Relaxed structures from a DFT study of Si on Te's site in free-standing monolayer 2H-MoTe2

They can include metastable forms and reference structures, such as a clean host or a free molecule. Learned potentials proposed many of the starting structures, and made any amorphous part.

A slab (Mo36SiTe71, charge -1, net moment 1 μB), relaxed in rev-vdW-DF2:
108
Lattice="21.2289 0 0 -10.6145 18.3848 0 0 0 20" pbc="T T F"
Te 0.001 2.043 8.136
Te 3.562 2.029 8.179
Te 7.083 2.039 8.234
Te 10.615 2.042 8.249
Te 14.147 2.04 8.234
Te 17.667 2.029 8.18
Te -1.768 5.136 8.18
Te 1.769 5.136 8.18
Te 5.304 5.105 8.235
Te 8.845 5.105 8.246
Te 12.384 5.105 8.247
Te 15.926 5.105 8.234
Te -3.539 8.18 8.234
Te 0 8.189 8.224
Te 3.539 8.179 8.234
Te 7.075 8.171 8.247
Te 14.154 8.171 8.246
Te -5.307 11.236 8.248
Te -1.769 11.242 8.24
Te 1.769 11.242 8.24
Te 5.306 11.235 8.249
Te 8.844 11.234 8.246
Te 12.384 11.235 8.246
Te -7.07 14.293 8.233
Te -3.533 14.297 8.24
Te 0 14.3 8.245
Te 3.532 14.296 8.24
Te 7.068 14.293 8.234
Te 10.614 14.302 8.235
Te -8.821 17.348 8.178
Te 8.82 17.348 8.179
Te -5.293 17.355 8.224
Te -1.764 17.361 8.24
Te 1.765 17.361 8.241
Te 5.292 17.354 8.224
Te 10.615 8.17 8.253
Mo 0 -0.001 9.95
Mo 3.538 0 10.007
Mo 14.15 -0.002 10.043
Mo 17.688 -0.001 10.008
Mo 5.297 3.049 10.027
Mo -1.768 3.063 9.952
Mo 1.769 3.065 9.952
Mo 15.932 3.051 10.027
Mo -3.521 6.128 10.027
Mo 0.001 6.131 10.008
Mo 3.521 6.127 10.028
Mo -1.769 9.198 10.043
Mo 1.77 9.198 10.043
Mo 10.614 12.259 10.05
Mo -8.837 15.335 10.026
Mo -5.305 15.317 10.043
Mo 5.302 15.318 10.043
Mo 8.837 15.335 10.027
Mo -3.535 18.383 10.043
Mo 8.841 3.062 10.054
Mo 12.389 3.061 10.054
Mo 7.073 6.126 10.05
Mo 10.614 6.123 10.058
Mo 14.157 6.126 10.05
Mo -5.303 9.19 10.053
Mo 5.304 9.189 10.054
Mo 8.843 9.193 10.058
Mo 12.387 9.193 10.058
Mo -7.078 12.261 10.053
Mo -3.535 12.259 10.053
Mo 0 12.257 10.053
Mo 3.535 12.258 10.054
Mo 7.076 12.259 10.054
Mo -1.77 15.322 10.053
Mo 1.769 15.321 10.053
Mo 0 18.381 10.054
Si 0.001 2.041 11.361
Te 3.474 2.041 11.813
Te 17.754 2.04 11.814
Te -1.735 5.054 11.813
Te 1.736 5.054 11.814
Te 5.282 5.093 11.838
Te 15.947 5.093 11.838
Te 0 8.153 11.839
Te 10.614 14.326 11.837
Te -8.876 17.418 11.812
Te -5.325 17.373 11.837
Te 5.325 17.372 11.839
Te 8.875 17.419 11.812
Te 7.054 2.04 11.852
Te 10.615 2.041 11.861
Te 14.175 2.041 11.852
Te 8.838 5.103 11.864
Te 12.392 5.103 11.863
Te -3.526 8.155 11.852
Te 3.526 8.154 11.852
Te 7.07 8.165 11.864
Te 10.615 8.17 11.864
Te 14.16 8.166 11.863
Te -5.307 11.236 11.86
Te -1.768 11.231 11.86
Te 1.767 11.231 11.861
Te 5.306 11.235 11.861
Te 8.846 11.242 11.864
Te 12.382 11.242 11.863
Te -7.086 14.318 11.852
Te -3.542 14.303 11.861
Te -0.001 14.3 11.861
Te 3.541 14.303 11.861
Te 7.085 14.318 11.852
Te -1.775 17.365 11.861
Te 1.774 17.365 11.86

A slab (Mo36SiTe71, charge -2), relaxed in rev-vdW-DF2:
108
Lattice="21.2289 0 0 -10.6145 18.3848 0 0 0 20" pbc="T T F"
Te 0.001 2.043 8.092
Te 3.542 2.033 8.237
Te 17.688 2.035 8.239
Te -1.765 5.112 8.24
Te 1.763 5.114 8.236
Te -8.838 17.363 8.239
Te 8.838 17.364 8.238
Te 7.079 2.034 8.276
Te 10.615 2.038 8.288
Te 14.15 2.034 8.277
Te 5.303 5.104 8.265
Te 8.844 5.102 8.291
Te 12.386 5.102 8.291
Te 15.926 5.104 8.267
Te -3.532 8.178 8.277
Te 0 8.183 8.258
Te 3.531 8.177 8.276
Te 7.071 8.172 8.291
Te 10.614 8.171 8.294
Te 14.158 8.172 8.292
Te -5.303 11.238 8.288
Te -1.767 11.241 8.285
Te 1.767 11.242 8.284
Te 5.303 11.238 8.288
Te 8.842 11.24 8.292
Te 12.388 11.239 8.292
Te -7.067 14.301 8.277
Te -3.532 14.299 8.285
Te 0 14.299 8.286
Te 3.532 14.299 8.286
Te 7.067 14.302 8.276
Te 10.615 14.304 8.266
Te -5.297 17.357 8.259
Te -1.765 17.358 8.285
Te 1.765 17.358 8.285
Te 5.297 17.358 8.259
Mo 0 0.095 9.994
Mo -1.686 3.015 9.995
Mo 1.689 3.019 9.991
Mo 0.001 6.138 10.049
Mo -7.069 18.38 10.049
Mo 7.069 18.381 10.05
Mo 5.302 3.062 10.066
Mo 8.842 3.054 10.094
Mo 12.386 3.054 10.094
Mo 15.926 3.062 10.067
Mo -3.535 6.127 10.067
Mo 3.533 6.124 10.065
Mo 7.066 6.123 10.088
Mo 10.615 6.125 10.099
Mo 14.162 6.123 10.089
Mo -5.297 9.196 10.094
Mo -1.76 9.195 10.084
Mo 1.759 9.196 10.083
Mo 5.297 9.195 10.093
Mo 8.842 9.194 10.099
Mo 12.386 9.194 10.099
Mo -7.068 12.264 10.094
Mo -3.534 12.259 10.096
Mo 0.001 12.262 10.096
Mo 3.534 12.259 10.096
Mo 7.068 12.265 10.094
Mo 10.615 12.268 10.089
Mo -8.845 15.324 10.067
Mo -5.3 15.327 10.084
Mo -1.764 15.318 10.096
Mo 1.765 15.318 10.097
Mo 5.3 15.327 10.085
Mo 8.846 15.324 10.066
Mo -3.54 18.375 10.084
Mo 0 18.38 10.096
Mo 3.54 18.375 10.085
Si 0.003 2.044 11.609
Te 3.451 2.05 11.839
Te 17.777 2.05 11.841
Te -1.732 5.028 11.839
Te 1.732 5.028 11.84
Te -8.896 17.434 11.841
Te 8.895 17.433 11.841
Te 7.047 2.037 11.889
Te 10.614 2.039 11.903
Te 14.18 2.038 11.89
Te 5.279 5.091 11.883
Te 8.834 5.1 11.898
Te 12.394 5.1 11.899
Te 15.95 5.09 11.885
Te -3.519 8.15 11.891
Te 0 8.143 11.886
Te 3.519 8.148 11.888
Te 7.065 8.165 11.898
Te 10.614 8.171 11.905
Te 14.164 8.165 11.899
Te -5.304 11.237 11.903
Te -1.766 11.229 11.9
Te 1.767 11.228 11.901
Te 5.304 11.237 11.903
Te 8.845 11.248 11.899
Te 12.384 11.248 11.899
Te -7.086 14.327 11.891
Te -3.542 14.305 11.901
Te 0 14.299 11.908
Te 3.542 14.305 11.901
Te 7.086 14.326 11.89
Te 10.614 14.332 11.884
Te -5.332 17.378 11.886
Te -1.776 17.364 11.901
Te 1.776 17.364 11.901
Te 5.331 17.378 11.887
